Relaxed surfaces of TaNi4Be (R3m)

Miller indices refer to the conventional cell with roughly a = 4.7 Å, c = 10.7 Å. A slab's termination, or an adsorbate's site, needn't be the most stable one. Unless it was free, the lattice is the bulk crystal's, which may come from another functional.

A (10-11) slab (2 Be, 8 Ni and 2 Ta atoms), relaxed in RPBE with the first 6 atoms held:
12
Lattice="4.5109 0 0 -2.0226 4.0321 0 0 0 21.1441" pbc="T T F"
Ni 0.184 1.291 6.205
Ni 1.417 3.289 6.205
Be -0.777 3.263 6.352
Ta 2.447 1.274 7.666
Ni -1.837 3.917 8.129
Ni 0.34 2.574 8.61
Ni 1.419 0.526 10.032
Ni 2.654 2.528 10.032
Be 3.666 0.521 10.058
Ta 0.393 2.541 11.382
Ni 2.616 1.169 12.057
Ni -1.813 3.903 12.085

A (10-11) slab (2 Be, 8 Ni and 2 Ta atoms), relaxed in RPBE with the first 6 atoms held:
12
Lattice="4.5109 0 0 -2.0226 4.0321 0 0 0 21.1441" pbc="T T F"
Ni 2.634 1.158 6.596
Ni -1.798 3.894 6.552
Ta 0.41 2.531 7.261
Ni 1.424 0.506 8.607
Be 3.696 0.503 8.61
Ni 2.674 2.532 8.607
Ni 0.366 2.558 10.003
Ni -1.825 3.91 10.536
Ta 2.505 1.238 10.964
Be -0.741 3.241 12.284
Ni 0.218 1.273 12.451
Ni 1.449 3.266 12.451

A (10-11) slab with H added as an adsorbate (6 Be, 1 H, 24 Ni and 6 Ta atoms), relaxed in RPBE with the first 18 atoms held:
37
Lattice="-6.5336 4.0321 0 -0.4657 -8.0641 0 0 0 21.1441" pbc="T T F"
Ni -3.56 -4.775 6.205
Ni -6.815 -2.741 6.205
Ni -2.304 -2.741 6.205
Ni -5.582 -0.743 6.205
Ni -1.071 -0.743 6.205
Ni -4.327 1.291 6.205
Be -1.242 -4.801 6.352
Be -3.265 -0.769 6.352
Be -5.288 3.263 6.352
Ta -4.552 -2.758 7.666
Ta -6.575 1.274 7.666
Ta -2.064 1.274 7.666
Ni -2.302 -4.147 8.129
Ni -4.325 -0.115 8.129
Ni -6.348 3.917 8.129
Ni -6.659 -1.458 8.61
Ni -2.148 -1.458 8.61
Ni -4.17 2.574 8.61
Ni -2.321 -5.534 10.031
Ni -5.586 -3.502 10.033
Ni -1.066 -3.509 10.028
Ni -4.351 -1.504 10.028
Ni -3.092 0.528 10.035
Be -0.85 0.521 10.049
Ni -6.367 2.536 10.037
Be -3.335 -3.51 10.055
Be -5.359 0.52 10.055
Ta -6.624 -1.514 11.416
Ta -2.089 -1.481 11.381
Ta -4.118 2.538 11.377
Ni -4.366 -2.853 12.048
Ni -6.407 1.169 12.048
Ni -2.282 -4.13 12.076
Ni -4.311 -0.132 12.071
Ni -1.911 1.169 12.072
Ni -6.319 3.897 12.105
H -0.889 -6.827 12.898

A (10-11) slab with H added as an adsorbate (6 Be, 1 H, 24 Ni and 6 Ta atoms), relaxed in RPBE with the first 18 atoms held:
37
Lattice="-6.5336 4.0321 0 -0.4657 -8.0641 0 0 0 21.1441" pbc="T T F"
Ni -2.264 -4.171 6.552
Ni -4.365 -2.874 6.596
Ni -4.287 -0.138 6.552
Ni -6.388 1.158 6.596
Ni -1.877 1.158 6.596
Ni -6.309 3.894 6.552
Ta -6.589 -1.502 7.261
Ta -2.078 -1.502 7.261
Ta -4.1 2.531 7.261
Ni -2.302 -5.532 8.607
Ni -5.575 -3.526 8.607
Be -3.303 -3.529 8.61
Ni -1.064 -3.526 8.607
Ni -4.325 -1.5 8.607
Be -5.326 0.503 8.61
Ni -3.087 0.506 8.607
Be -0.815 0.503 8.61
Ni -6.348 2.532 8.607
Ni -6.623 -1.48 9.969
Ni -2.121 -1.469 9.991
Ni -4.149 2.554 9.991
Ni -6.795 -4.135 10.538
Ni -4.328 -0.137 10.538
Ni -2.263 -4.171 10.554
Ta -6.525 1.243 10.95
Ta -2.014 1.243 10.95
Ta -4.496 -2.793 10.966
Be -3.236 -0.783 12.281
Be -5.263 3.244 12.281
Ni -3.536 -4.798 12.443
Be -1.198 -4.829 12.374
Ni -2.273 -2.752 12.443
Ni -1.051 -0.768 12.423
Ni -4.295 1.284 12.423
Ni -6.782 -2.775 12.486
Ni -5.537 -0.757 12.486
H -6.69 -1.439 13.492

A (10-11) slab with H added as an adsorbate (6 Be, 1 H, 24 Ni and 6 Ta atoms), relaxed in RPBE with the first 18 atoms held:
37
Lattice="-6.5336 4.0321 0 -0.4657 -8.0641 0 0 0 21.1441" pbc="T T F"
Ni -3.56 -4.775 6.205
Ni -6.815 -2.741 6.205
Ni -2.304 -2.741 6.205
Ni -5.582 -0.743 6.205
Ni -1.071 -0.743 6.205
Ni -4.327 1.291 6.205
Be -1.242 -4.801 6.352
Be -3.265 -0.769 6.352
Be -5.288 3.263 6.352
Ta -4.552 -2.758 7.666
Ta -6.575 1.274 7.666
Ta -2.064 1.274 7.666
Ni -2.302 -4.147 8.129
Ni -4.325 -0.115 8.129
Ni -6.348 3.917 8.129
Ni -6.659 -1.458 8.61
Ni -2.148 -1.458 8.61
Ni -4.17 2.574 8.61
Ni -2.323 -5.53 10.039
Ni -5.583 -3.504 10.035
Be -3.338 -3.508 10.049
Ni -1.075 -3.508 10.039
Ni -4.348 -1.502 10.035
Ni -3.092 0.529 10.026
Ni -6.37 2.527 10.026
Be -5.356 0.525 10.054
Be -0.848 0.52 10.054
Ta -4.574 -5.503 11.387
Ta -6.604 -1.492 11.375
Ta -2.108 -1.508 11.387
Ni -6.394 1.176 12.047
Ni -1.896 1.156 12.047
Ni -2.289 -4.155 12.109
Ni -4.374 -2.868 12.073
Ni -4.302 -0.104 12.073
Ni -6.347 3.892 12.073
H -3.348 -3.501 13.184

A (10-11) slab with N added as an adsorbate (6 Be, 1 N, 24 Ni and 6 Ta atoms), relaxed in RPBE with the first 18 atoms held:
37
Lattice="-6.5336 4.0321 0 -0.4657 -8.0641 0 0 0 21.1441" pbc="T T F"
Ni -3.56 -4.775 6.205
Ni -6.815 -2.741 6.205
Ni -2.304 -2.741 6.205
Ni -5.582 -0.743 6.205
Ni -1.071 -0.743 6.205
Ni -4.327 1.291 6.205
Be -1.242 -4.801 6.352
Be -3.265 -0.769 6.352
Be -5.288 3.263 6.352
Ta -4.552 -2.758 7.666
Ta -6.575 1.274 7.666
Ta -2.064 1.274 7.666
Ni -2.302 -4.147 8.129
Ni -4.325 -0.115 8.129
Ni -6.348 3.917 8.129
Ni -6.659 -1.458 8.61
Ni -2.148 -1.458 8.61
Ni -4.17 2.574 8.61
Ni -2.313 -5.535 10.043
Ni -5.58 -3.5 10.037
Ni -1.066 -3.499 10.017
Ni -4.337 -1.504 10.021
Ni -3.078 0.53 10.026
Ni -6.365 2.543 10.035
Be -1.308 -7.538 10.057
Be -3.336 -3.522 10.066
Be -5.346 0.533 10.064
Ta -4.574 -5.512 11.385
Ta -2.103 -1.517 11.373
Ta -6.589 -1.476 11.496
Ni -4.339 -2.845 12.05
Ni -2.274 -4.105 12.08
Ni -4.281 -0.088 12.07
Ni -1.953 1.097 12.14
Ni -6.387 1.206 12.052
Ni -6.363 3.811 12.179
N -0.764 -6.646 12.894

A (10-11) slab with N added as an adsorbate (6 Be, 1 N, 24 Ni and 6 Ta atoms), relaxed in RPBE with the first 18 atoms held:
37
Lattice="-6.5336 4.0321 0 -0.4657 -8.0641 0 0 0 21.1441" pbc="T T F"
Ni -2.264 -4.171 6.552
Ni -4.365 -2.874 6.596
Ni -4.287 -0.138 6.552
Ni -6.388 1.158 6.596
Ni -1.877 1.158 6.596
Ni -6.309 3.894 6.552
Ta -6.589 -1.502 7.261
Ta -2.078 -1.502 7.261
Ta -4.1 2.531 7.261
Ni -2.302 -5.532 8.607
Ni -5.575 -3.526 8.607
Be -3.303 -3.529 8.61
Ni -1.064 -3.526 8.607
Ni -4.325 -1.5 8.607
Be -5.326 0.503 8.61
Ni -3.087 0.506 8.607
Be -0.815 0.503 8.61
Ni -6.348 2.532 8.607
Ni -4.61 -5.501 9.995
Ni -6.617 -1.471 9.964
Ni -2.119 -1.478 10.004
Ni -6.795 -4.155 10.527
Ni -2.291 -4.146 10.532
Ni -4.311 -0.102 10.527
Ta -4.51 -2.813 10.982
Ta -6.534 1.226 10.991
Ta -2.015 1.232 11.036
Be -3.247 -0.824 12.241
Be -5.687 -4.746 12.304
Ni -2.314 -2.745 12.438
Ni -0.991 -0.863 12.441
Ni -5.521 -0.793 12.419
Ni -3.534 -4.808 12.474
Be -1.223 -4.764 12.529
Ni -6.779 -2.778 12.474
Ni -4.399 1.279 12.465
N -2.078 -6.123 12.838

A (10-11) slab (4 Be, 16 Ni and 4 Ta atoms), relaxed in r2SCAN with the first 8 atoms held:
24
Lattice="4.4397 0 0 -2.0061 3.9606 0 0 0 28.5596" pbc="T T F"
Ta 0.39 2.489 12.653
Ni 2.605 1.128 13.11
Ni -1.697 3.77 13.582
Ni -0.625 1.741 14.981
Be 1.614 1.736 14.978
Ni 0.598 3.732 14.981
Ta -1.617 3.721 16.417
Ni 0.598 2.36 16.873
Ni 0.18 1.267 7.457
Ni 1.384 3.228 7.457
Be -0.777 3.206 7.587
Ta 2.428 1.236 8.917
Ni -1.847 3.863 9.338
Ni 0.32 2.531 9.803
Ni 1.385 0.504 11.211
Be 3.624 0.501 11.234
Ni 2.61 2.497 11.211
Ni 2.736 1.047 17.388
Ni 0.572 1.004 18.749
Ni 1.797 2.997 18.749
Be -0.427 2.991 18.753
Ta 2.783 1.018 20.085
Ni -1.477 3.635 20.734
Ni 0.595 2.362 20.754

A (0001) slab (4 Be, 16 Ni and 4 Ta atoms), relaxed in r2SCAN with the first 8 atoms held:
24
Lattice="4.6485 0 0 -2.3243 4.0257 0 0 0 27.696" pbc="T T F"
Be 0 0 11.385
Ta 2.324 1.342 11.905
Ni 0 1.349 13.173
Ni -1.156 3.351 13.173
Ni 1.156 3.351 13.173
Ni 2.324 1.342 14.523
Be 0 2.684 14.922
Ta 0 0 15.441
Ni 0 0 7.61
Be 2.324 1.342 7.796
Ta 0 2.684 8.434
Ni 1.162 0.671 9.62
Ni 3.487 0.671 9.62
Ni 2.324 2.684 9.62
Ni 0 2.684 10.944
Ni 2.324 0.004 16.708
Ni 1.166 2.011 16.708
Ni 3.483 2.011 16.708
Ni 0 0 18.056
Be 2.324 1.342 18.451
Ta 0 2.684 18.934
Ni 1.162 0.671 20.162
Ni 3.487 0.671 20.162
Ni 2.324 2.684 20.162

A (01-12) slab (5 Be, 20 Ni and 5 Ta atoms), relaxed in r2SCAN with the first 12 atoms held:
30
Lattice="4.4397 0 0 0 4.6485 0 0 0 30.1121" pbc="T T F"
Ta 0.39 0 12.281
Be 1.614 2.324 13.036
Ni 3.815 2.324 13.041
Ni 2.743 0 13.864
Ni 0.598 1.156 14.654
Ni 0.598 3.493 14.654
Ta 2.823 2.324 15.488
Ni 1.809 0 16.248
Be 4.048 0 16.243
Ni 0.737 2.324 17.071
Ni 3.032 1.169 17.861
Ni 3.032 3.48 17.861
Ni 2.516 0 7.838
Ni 0.194 1.172 8.216
Ni 0.194 3.476 8.216
Ta 2.451 2.324 9.118
Be 3.633 0 9.819
Ni 1.357 0 9.855
Ni 0.324 2.324 10.635
Ni 2.608 1.169 11.444
Ni 2.608 3.48 11.444
Ta 0.816 0 18.69
Be 1.996 2.324 19.416
Ni 4.217 2.324 19.478
Ni 3.129 0 20.235
Ni 1.023 1.164 21.112
Ni 1.023 3.485 21.112
Ta 3.219 2.324 21.755
Be 0.021 0 22.581
Ni 2.382 0 22.639

A (11-20) slab (5 Be, 20 Ni and 5 Ta atoms), relaxed in r2SCAN with the first 12 atoms held:
30
Lattice="4.4397 0 0 -0.4275 6.4138 0 0 0 25.3656" pbc="T T F"
Ta 0.038 0.029 10.943
Ni 2.124 1.612 10.943
Be 0.819 3.991 10.943
Ni 3.059 3.996 10.943
Ni 4.269 2.402 12.099
Ni 1.835 5.609 12.111
Ni 1.053 0.789 13.267
Be 3.253 0.784 13.267
Ta 2.044 3.236 13.267
Ni -0.31 4.819 13.267
Ni 4.269 2.402 14.436
Ni 1.835 5.609 14.423
Ni 4.206 2.712 7.477
Ni 1.87 5.211 7.477
Be 3.357 0.697 8.469
Ni 1.116 0.79 8.472
Ta 2.052 3.177 8.77
Ni -0.292 4.827 8.803
Ni 1.854 5.642 9.738
Ni 4.281 2.34 9.762
Ta 0.03 0.025 15.549
Be 0.758 4.03 15.534
Ni 3.005 3.959 15.53
Ni 2.122 1.61 15.584
Ni 4.254 2.413 16.831
Ni 1.882 5.554 16.851
Ni -0.284 4.823 17.537
Ta 2.03 3.185 17.634
Be 3.306 0.727 17.833
Ni 1.085 0.759 17.864

A (02-21) slab (6 Be, 24 Ni and 6 Ta atoms), relaxed in r2SCAN with the first 12 atoms held:
36
Lattice="4.6485 0 0 -2.3243 7.1995 0 0 0 26.0096" pbc="T T F"
Ta 0 6.496 11.405
Ni 0 0.544 11.634
Ni -1.169 4.141 11.645
Ni 1.169 4.141 11.645
Ni 2.324 1.869 11.893
Be 2.324 5.736 12.627
Ta 0 2.521 13.383
Ni 1.169 0.166 13.623
Ni 3.48 0.166 13.623
Ni 2.324 3.768 13.612
Ni 0 5.094 13.871
Be 2.324 1.761 14.604
Ni 2.324 1.271 7.605
Ta 0 0.035 7.698
Ni -1.177 4.875 7.686
Ni 1.177 4.875 7.686
Ni 0 2.571 8.22
Be 0 6.479 8.648
Ta 2.324 3.257 9.416
Ni 1.17 0.914 9.675
Ni 3.478 0.914 9.675
Ni 0 4.549 9.658
Ni 2.324 5.842 9.895
Be 0 2.517 10.654
Ta 2.324 5.739 15.322
Ni 1.145 3.367 15.598
Ni 3.503 3.367 15.598
Ni 0 7.007 15.627
Ni 0 1.109 15.875
Be 0 4.98 16.568
Ta 2.324 1.783 17.23
Ni 2.324 4.422 17.489
Ni -1.171 6.599 17.626
Ni 1.171 6.599 17.626
Ni 0 3.033 17.666
Be 0 1.054 18.261

A (10-14) slab (5 Be, 20 Ni and 5 Ta atoms), relaxed in r2SCAN with the first 12 atoms held:
30
Lattice="4.6485 0 0 0 6.4281 0 0 0 24.8734" pbc="T T F"
Ni 2.324 0.422 10.779
Be 0 3.632 10.759
Ni 0 1.172 11.902
Ta 2.324 2.797 11.931
Ni 1.169 5.179 11.88
Ni 3.48 5.179 11.88
Be 2.324 0.271 12.974
Ni 0 3.489 12.993
Ni 1.156 1.817 14.095
Ni 3.493 1.817 14.095
Ni 2.324 4.238 14.117
Ta 0 5.864 14.145
Ni 1.168 5.54 7.481
Ni 3.481 5.54 7.481
Ni 0 1.286 7.683
Ta 2.324 3.077 7.698
Ni 0 3.769 8.427
Be 2.324 0.567 8.543
Ni 1.157 2.133 9.671
Ni 3.492 2.133 9.671
Ni 2.324 4.496 9.682
Ta 0 6.142 9.718
Ni 2.324 0.097 15.205
Be 0 3.355 15.207
Ta 2.324 2.578 16.205
Ni 0 0.912 16.251
Ni 1.142 4.878 16.393
Ni 3.507 4.878 16.393
Be 2.324 0.164 17.259
Ni 0 3.014 17.36

A (11-23) slab (6 Be, 24 Ni and 6 Ta atoms), relaxed in r2SCAN with the first 12 atoms held:
36
Lattice="4.4397 0 0 -2.0061 7.6749 0 0 0 25.8123" pbc="T T F"
Ni -1.697 7.577 11.335
Ni 2.605 1.282 11.569
Ni -0.625 5.121 11.559
Be 1.614 5.119 11.554
Ta 0.39 2.692 11.839
Ni 0.598 6.857 12.535
Ni 2.743 3.353 13.277
Be 1.614 0.896 13.496
Ni 3.815 0.898 13.501
Ni 0.598 4.734 13.512
Ta 2.823 6.144 13.781
Ni 0.598 2.634 14.478
Ni 1.388 5.76 7.64
Ni 0.124 2.22 7.689
Ni 2.506 0.659 7.781
Be -0.743 5.847 7.775
Ta 2.422 3.448 8.148
Ni -1.776 7.629 8.51
Ni 0.301 4.151 9.359
Be 3.628 1.621 9.61
Ni 1.354 1.676 9.619
Ni 2.598 5.533 9.618
Ta 0.426 6.902 9.91
Ni 2.612 3.408 10.601
Ni 0.707 6.788 15.219
Be -0.463 4.322 15.405
Ni 0.614 0.516 15.477
Ni 1.771 4.373 15.453
Ta 2.817 1.911 15.731
Ni -1.424 6.112 16.484
Ni 0.678 2.652 17.041
Ni 1.928 0.132 17.423
Be 4.117 0.176 17.419
Ni 3.042 3.966 17.422
Ta 0.778 5.391 17.419
Ni 3.113 1.877 18.261

A (01-15) slab (6 Be, 24 Ni and 6 Ta atoms), relaxed in r2SCAN with the first 12 atoms held:
36
Lattice="4.6485 0 0 2.3243 7.5846 0 0 0 25.4042" pbc="T T F"
Ta 2.324 0.484 11.204
Ni 1.156 2.853 11.389
Ni 3.493 2.853 11.389
Be 2.324 6.64 11.371
Ni 4.649 5.267 11.644
Ni 4.649 1.082 12.323
Ta 2.324 4.508 13.082
Be 4.649 3.078 13.248
Ni 3.493 6.876 13.266
Ni 5.804 6.876 13.266
Ni 2.324 1.705 13.521
Ni 4.649 5.105 14.2
Ta 2.324 7.544 7.65
Ni 1.152 2.578 7.666
Ni 3.497 2.578 7.666
Be 4.649 6.034 7.656
Ni 2.324 4.792 7.981
Ni 2.324 0.64 8.34
Ta 4.649 4.028 9.364
Be 2.324 2.575 9.491
Ni 3.491 6.442 9.506
Ni 5.806 6.442 9.506
Ni 4.649 1.217 9.733
Ni 2.324 4.649 10.457
Ta 4.649 0.955 14.942
Ni 1.175 3.304 15.138
Ni 3.474 3.304 15.138
Be 4.649 7.11 15.124
Ni 2.324 5.746 15.404
Ni 2.324 1.503 16.119
Ta 4.649 4.958 16.689
Ni 3.469 7.292 16.987
Ni 5.828 7.292 16.987
Ni 4.649 2.27 17.074
Be 2.324 3.403 17.078
Ni 2.324 5.359 17.808

A (12-32) slab (7 Be, 28 Ni and 7 Ta atoms), relaxed in r2SCAN with the first 18 atoms held:
42
Lattice="6.4281 0 0 -2.7712 7.0396 0 0 0 24.7713" pbc="T T F"
Ni 1.762 3.615 10.375
Ni 4.079 2.585 10.735
Ni 2.703 6.108 10.727
Ta 0.026 1.497 11.116
Be 3.927 0.513 11.46
Ni -0.659 4.022 11.471
Ni -1.304 6.473 11.838
Ni 2.408 1.927 12.19
Ni 1.013 5.443 12.198
Ta 3.388 4.355 12.578
Be 0.861 3.371 12.923
Ni 2.703 6.88 12.933
Ni 4.829 2.291 13.3
Ni 0.718 1.261 13.661
Ni -0.659 4.785 13.653
Ta 3.093 0.174 14.041
Ni 2.408 2.698 14.396
Be -2.205 6.229 14.385
Ni 2.566 0.364 7.815
Ni 0.974 3.915 7.837
Ni -1.336 5.011 7.878
Ta 3.327 2.834 8.404
Be 0.852 1.827 8.531
Ni 2.689 5.295 8.53
Ni 4.746 0.766 9.149
Ni -0.701 3.163 9.177
Ni -2.098 6.809 9.207
Ta 0.322 5.69 9.686
Ni 2.385 1.142 10.007
Be 4.238 4.721 10.013
Ni 1.8 5.158 14.782
Ni 5.455 0.593 15.123
Ni 4.073 4.098 15.213
Ta 0.033 3.034 15.406
Be 3.944 2.029 15.861
Ni -0.675 5.574 15.948
Ni 1.46 0.891 16.011
Ni 2.259 3.376 16.644
Ta 3.346 5.913 16.731
Ni 1.011 7.019 16.67
Be 0.94 4.906 17.084
Ni 5.726 1.467 17.263

A (21-31) slab (7 Be, 28 Ni and 7 Ta atoms), relaxed in r2SCAN with the first 14 atoms held:
42
Lattice="4.4397 0 0 1.5787 9.8975 0 0 0 24.8846" pbc="T T F"
Ta 1.617 8.834 11.038
Ni 1.835 4.635 11.213
Ni 2.124 0.475 11.41
Be 0.819 2.787 11.969
Ni 3.059 2.793 11.97
Ni 3.841 7.749 11.978
Ta 4.05 5.171 12.544
Ni 4.269 0.972 12.719
Ni 1.697 6.71 12.916
Ni 1.835 4.086 13.484
Ni 2.631 9.027 13.476
Be 4.831 9.022 13.475
Ta 2.044 1.508 14.05
Ni 3.841 7.206 14.225
Ni 3.023 3.898 7.483
Ni 3.933 8.546 7.463
Be 0.765 3.923 7.656
Ni 4.259 2.09 8.19
Ta 3.992 6.22 8.251
Ni 1.703 7.738 8.617
Be 3.308 0.141 8.915
Ni 1.097 0.212 8.854
Ni 1.809 5.236 8.912
Ta 2.031 2.56 9.563
Ni 3.848 8.307 9.721
Ni 4.121 4.116 9.917
Ni 4.281 1.481 10.441
Ni 5.031 6.43 10.499
Be 2.777 6.473 10.542
Ni 4.119 3.063 14.428
Ni 4.289 0.424 15.011
Be 2.805 5.389 14.957
Ni 5.028 5.355 14.954
Ta 1.621 7.729 15.459
Ni 1.839 3.473 15.814
Ni 3.725 9.325 15.774
Be 0.929 1.564 16.512
Ni 3.145 1.661 16.551
Ni 3.899 6.744 16.581
Ta 4.062 4.077 16.789
Ni 1.808 5.602 17.004
Ni 5.907 9.464 17.161

A (10-17) slab (8 Be, 32 Ni and 8 Ta atoms), relaxed in r2SCAN with the first 19 atoms held:
48
Lattice="4.6485 0 0 -2.3243 10.0371 0 0 0 25.6919" pbc="T T F"
Ta 0 5.021 10.673
Be 0 2.326 11.133
Ni -1.156 7.355 11.149
Ni 1.156 7.355 11.149
Ni 2.324 9.711 11.706
Ni 2.324 5.461 11.863
Ta 2.324 1.253 12.092
Ni 1.169 3.587 12.568
Ni 3.48 3.587 12.568
Be 0 8.596 12.551
Ni 0 5.944 13.124
Ni 0 1.693 13.281
Ta 2.324 7.523 13.51
Be 2.324 4.828 13.97
Ni -1.169 9.857 13.986
Ni 1.169 9.857 13.986
Ni 2.324 2.176 14.543
Ni 0 7.963 14.7
Ta 0 3.755 14.929
Ni 0 0.694 7.706
Ni 2.325 6.962 7.742
Ta 2.324 2.474 8.049
Be 0 9.797 8.233
Ni 1.163 4.945 8.33
Ni 3.485 4.945 8.33
Ni 0 2.999 8.904
Ni 0 7.169 8.878
Ta 2.324 8.784 9.311
Ni 1.163 1.105 9.743
Ni 3.485 1.105 9.744
Be 2.324 6.121 9.716
Ni 2.324 3.403 10.285
Ni 0 9.217 10.417
Be 0 1.075 15.396
Ni -1.154 6.086 15.371
Ni 1.154 6.086 15.371
Ni 2.324 8.4 15.971
Ni 2.324 4.175 16.095
Ta 2.324 -0.001 16.337
Be 0 7.283 16.829
Ni 1.149 2.302 16.881
Ni 3.5 2.302 16.881
Ni 0 4.853 17.321
Ni 0 0.33 17.465
Ta 2.324 6.3 17.519
Be 2.324 3.722 18.108
Ni -1.14 8.462 18.199
Ni 1.14 8.462 18.199

A (20-25) slab (8 Be, 32 Ni and 8 Ta atoms), relaxed in r2SCAN with the first 18 atoms held:
48
Lattice="4.6485 0 0 -2.3243 9.7494 0 0 0 26.0549" pbc="T T F"
Ta 2.324 4.243 10.961
Be 2.324 8.279 11.091
Ni 0 2.653 11.303
Ni 1.169 0.291 11.831
Ni 3.48 0.291 11.831
Ni 0 5.158 11.839
Ta 0 7.732 12.422
Be 2.324 2.019 12.551
Ni 2.324 6.143 12.763
Ni 1.156 3.78 13.291
Ni 3.493 3.78 13.291
Ni 2.324 8.647 13.3
Ta 0 1.472 13.882
Be 0 5.509 14.011
Ni 0 9.632 14.224
Ni 2.324 2.387 14.76
Ni -1.169 7.27 14.752
Ni 1.169 7.27 14.752
Ni 0 4.708 7.549
Ni -1.162 9.377 7.495
Ni 1.162 9.377 7.495
Ta 0 7.023 8.231
Be 2.324 1.229 8.298
Ni 2.324 5.306 8.547
Ni 1.154 3.071 8.843
Ni 3.494 3.071 8.843
Ni 2.324 7.904 8.836
Ta 0 0.725 9.524
Be 0 4.784 9.653
Ni 0 8.903 9.884
Ni 2.324 1.699 10.375
Ni -1.174 6.563 10.381
Ni 1.174 6.563 10.381
Ta 2.324 4.962 15.346
Be 2.324 8.984 15.514
Ni 0 3.382 15.716
Ni 1.158 1.005 16.181
Ni 3.491 1.005 16.181
Ni 0 5.862 16.237
Ta 0 8.513 16.748
Be 2.324 2.772 16.925
Ni 2.324 6.907 17.104
Ni 1.19 4.481 17.732
Ni 3.459 4.481 17.732
Ni 2.324 9.35 17.757
Ta 0 2.222 18
Be 0 6.33 18.232
Ni 2.324 0.993 18.293
